Relaxed structures from a DFT study of a vacancy of N next to interstitial H in Si3N4 (P63/m); on the N site with 3 Si at a mean 1.73 Å

They can include metastable forms, forms that only their symmetry keeps from distorting, and reference structures, such as a clean host or a free molecule. Many lattices were held, and may come from another functional. Learned potentials proposed many of the starting structures, and made any amorphous part.

A supercell with the defect (1 H, 95 N and 72 Si atoms, charge +1, net moment 1 μB), relaxed in HSE06:
168
Lattice="0 -13.173 0 11.4082 -6.5865 0 -3.8027 6.5865 11.6245" pbc="T T T"
N 3.805 -2.179 0.625
N 8.644 -15.357 0.735
Si 5.403 -14.688 0.727
Si 10.036 -14.321 0.733
N 5.205 -12.973 0.727
N 1.378 -11.168 0.741
N 8.98 -11.211 0.725
Si -0.212 -10.482 0.737
Si 7.391 -10.517 0.723
N 0.008 -8.768 0.732
N 4.821 -8.769 0.728
N 7.597 -8.801 0.732
Si 1.603 -8.102 0.726
Si 9.183 -8.119 0.74
Si 6.226 -7.757 0.735
N 1.436 -6.37 0.715
N 9.025 -6.39 0.736
N 5.191 -4.615 0.72
Si 3.611 -3.901 0.718
N 1.012 -2.181 0.722
Si 2.402 -1.147 0.717
N 10.39 -17.576 2.188
Si 7.822 -15.852 2.183
N 6.231 -15.149 2.173
N 2.391 -13.38 2.171
N 10.005 -13.377 2.185
Si 5.183 -12.02 2.184
Si 9.819 -11.653 2.18
Si 2.211 -11.65 2.182
N 3.803 -10.981 2.18
N 6.587 -11.007 2.179
Si 4.014 -9.264 2.181
N 2.432 -8.554 2.18
N 10.031 -8.564 2.187
N 6.198 -6.795 2.179
Si 1.39 -5.425 2.171
Si 8.993 -5.433 2.186
Si 6.02 -5.071 2.184
N 0.004 -4.392 2.174
N 2.794 -4.397 2.163
N 7.61 -4.394 2.18
Si 0.208 -2.676 2.183
N 8.625 -15.345 3.634
Si 5.396 -14.695 3.628
Si 10.028 -14.325 3.638
N 5.213 -12.972 3.632
N 1.375 -11.205 3.637
N 8.981 -11.205 3.63
Si -0.206 -10.494 3.64
Si 7.396 -10.499 3.63
N 4.823 -8.763 3.632
N 7.608 -8.782 3.634
Si 1.597 -8.102 3.63
Si 9.2 -8.106 3.639
Si 6.227 -7.743 3.634
N 1.418 -6.377 3.623
N 9.027 -6.377 3.642
N 5.18 -4.617 3.631
Si 3.596 -3.912 3.627
N 1.021 -2.178 3.631
N 3.804 -2.195 3.605
Si 2.421 -1.156 3.626
N 0.005 -8.777 3.658
Si 5.189 -12.022 5.085
Si 2.217 -11.659 5.082
N 3.806 -10.982 5.088
N 6.588 -10.996 5.084
Si 4.02 -9.267 5.082
N 2.429 -8.56 5.087
N -1.409 -6.793 5.095
N 6.201 -6.79 5.084
Si 1.381 -5.431 5.075
Si 8.996 -5.425 5.092
Si -1.592 -5.062 5.082
Si 6.017 -5.066 5.084
N 0.001 -4.393 5.084
N 2.786 -4.418 5.078
N 7.611 -4.392 5.089
Si 0.211 -2.677 5.084
Si 7.814 -2.676 5.083
N -1.369 -1.966 5.089
N 6.226 -1.98 5.079
N 2.396 -0.211 5.082
N -1.01 2.194 5.102
N 8.618 -15.353 6.543
N 5.221 -12.979 6.535
N 1.388 -11.202 6.545
N 8.984 -11.169 6.526
Si -0.191 -10.487 6.547
Si 7.394 -10.483 6.531
N 4.841 -8.772 6.53
N 7.613 -8.77 6.541
Si 1.602 -8.101 6.534
Si 9.208 -8.102 6.542
Si -1.399 -7.734 6.549
Si 6.234 -7.735 6.535
N 1.403 -6.385 6.532
N 9.041 -6.37 6.55
N 5.178 -4.624 6.538
Si 3.589 -3.93 6.537
N 1.019 -2.184 6.537
N 3.794 -2.215 6.524
Si 5.38 -1.533 6.526
Si 2.423 -1.171 6.528
N 0.004 -8.766 6.64
Si 5.212 -12.039 7.991
N 3.83 -10.997 7.99
N 6.596 -10.994 7.99
Si 4.063 -9.292 7.981
N 2.475 -8.565 7.969
N 6.198 -6.793 7.992
N -1.488 -6.749 7.976
Si 1.367 -5.449 7.985
Si 6.012 -5.071 7.991
Si -1.604 -5.019 7.981
N 0.004 -4.395 7.998
N 2.781 -4.445 7.995
N 7.607 -4.395 7.994
Si 0.218 -2.676 7.991
Si 7.777 -2.68 7.977
N -1.367 -1.973 7.994
N 6.198 -1.992 7.979
N 2.41 -0.227 7.983
Si -2.42 1.162 7.998
Si 2.253 1.488 7.97
N -1 2.206 8.012
Si 7.392 -10.483 9.446
N 4.841 -8.777 9.445
N 7.613 -8.771 9.447
Si 1.732 -8.133 9.442
Si 6.234 -7.736 9.445
Si -1.607 -7.616 9.446
N 1.362 -6.449 9.442
N -2.426 -4.586 9.445
N 5.179 -4.623 9.444
Si 3.59 -3.929 9.442
N 1.022 -2.179 9.445
N 3.796 -2.215 9.442
Si -2.2 -1.52 9.446
Si 5.385 -1.54 9.445
Si 2.427 -1.169 9.444
N -2.369 0.212 9.444
N 5.236 0.189 9.447
N 1.426 1.897 9.444
Si -0.133 2.562 9.444
N -2.898 4.45 9.445
H -0.406 -8.577 9.453
Si 5.212 -12.039 10.903
N 3.83 -10.997 10.901
N 6.596 -10.993 10.903
Si 4.063 -9.292 10.908
N 2.474 -8.565 10.916
N 6.198 -6.793 10.899
N -1.49 -6.747 10.915
Si 1.367 -5.449 10.899
Si 6.012 -5.072 10.898
Si -1.604 -5.018 10.909
N 0.003 -4.395 10.891
N 2.781 -4.445 10.889
N 7.607 -4.395 10.895
Si 0.218 -2.676 10.898
Si 7.776 -2.68 10.913
N -1.367 -1.974 10.898
N 6.198 -1.991 10.912
N 2.41 -0.227 10.904
Si -2.419 1.162 10.891
Si 2.253 1.489 10.919
N -1 2.206 10.876
